Relaxed structures from a DFT study of a free-standing (-111) film of 8 cation layers cut from monoclinic (P21/c) ZrO2; in-plane lattice relaxed, with areas as cut, bare

They can include metastable forms, forms that only their symmetry keeps from distorting, and reference structures, such as a clean host or a free molecule. Many lattices were held, and may come from another functional. Learned potentials proposed many of the starting structures, and made any amorphous part.

A film (64 O and 32 Zr atoms), relaxed in r2SCAN+rVV10 with the lattice free:
96
Lattice="6.6959 0.0076 0 3.2319 6.5542 0 0 0 38.7" pbc="T T F"
O 8.481 4.423 6.995
O 5.532 3.544 7.422
O 0.306 0.181 7.524
O 3.376 2.35 7.846
Zr 3.554 4.486 7.875
Zr 5.378 1.586 8.151
O 7.258 6.545 8.215
Zr 2.075 0.876 8.433
Zr 7.13 4.479 8.437
O 7.315 2.326 8.946
O 5.145 5.435 9.151
O 2.388 4.535 9.505
O 5.104 1.925 10.126
O 2.353 1.162 10.514
O 6.876 4.271 10.745
Zr 7.076 2.089 11.07
O 0.171 0.022 11.157
Zr 5.366 5.655 11.301
Zr 8.81 5.021 11.495
O 4.077 4.113 11.683
Zr 3.842 2.079 11.774
O 7.311 6.443 12.069
O 1.888 2.978 12.294
O 5.787 2.164 12.661
O 5.128 6.156 13.329
O 9.044 5.307 13.706
O 3.613 1.865 13.929
Zr 7.074 6.216 14.237
O 6.858 4.171 14.317
Zr 2.118 3.287 14.512
Zr 5.57 2.614 14.675
O 7.529 1.734 14.857
Zr 3.848 6.233 14.925
O 4.078 4.035 15.25
O 5.343 0.597 15.461
O 5.801 6.292 15.845
O 1.89 3.767 16.508
O 5.813 2.916 16.884
O 3.613 6.024 17.1
Zr 3.848 3.827 17.418
O 3.624 1.779 17.482
Zr 5.583 0.897 17.678
Zr 2.341 0.221 17.841
O 7.531 5.894 18.04
Zr 7.306 3.847 18.112
O 0.848 1.642 18.421
O 5.342 4.758 18.641
O 2.569 3.896 19.023
O 5.356 1.384 19.676
O 2.582 0.523 20.058
O 7.077 3.639 20.278
Zr 7.315 1.439 20.587
O 3.625 5.941 20.658
Zr 5.584 5.06 20.857
Zr 2.341 4.385 21.022
O 4.3 3.501 21.217
Zr 4.076 1.454 21.28
O 7.543 5.811 21.599
O 2.111 2.364 21.814
O 6.034 1.514 22.191
O 5.355 5.543 22.853
O 2.582 4.684 23.238
O 3.847 1.246 23.449
O 7.092 3.555 23.842
Zr 7.308 5.603 23.774
Zr 2.355 2.666 24.024
Zr 5.808 1.995 24.186
O 1.066 1.11 24.381
Zr 4.082 5.62 24.462
O 4.312 3.416 24.77
O 8.809 6.536 24.993
O 6.027 5.68 25.37
O 2.137 3.115 26.038
O 6.037 2.301 26.405
O 3.846 5.391 26.63
Zr 4.082 3.2 26.924
O 3.847 1.166 27.017
Zr 5.809 0.265 27.203
Zr 5.79 6.177 27.398
O 7.752 5.256 27.541
Zr 7.543 3.197 27.63
O 1.048 1.008 27.954
O 5.571 4.116 28.185
O 2.82 3.354 28.572
O 5.537 0.741 29.195
O 6.011 6.398 29.547
O 7.306 2.961 29.754
Zr 0.794 0.8 30.263
Zr 5.849 4.404 30.266
Zr 2.548 3.69 30.548
O 3.899 5.288 30.487
Zr 4.371 0.79 30.825
O 4.549 2.927 30.852
O 7.618 5.098 31.175
O 2.393 1.734 31.278
O 6.139 0.863 31.705
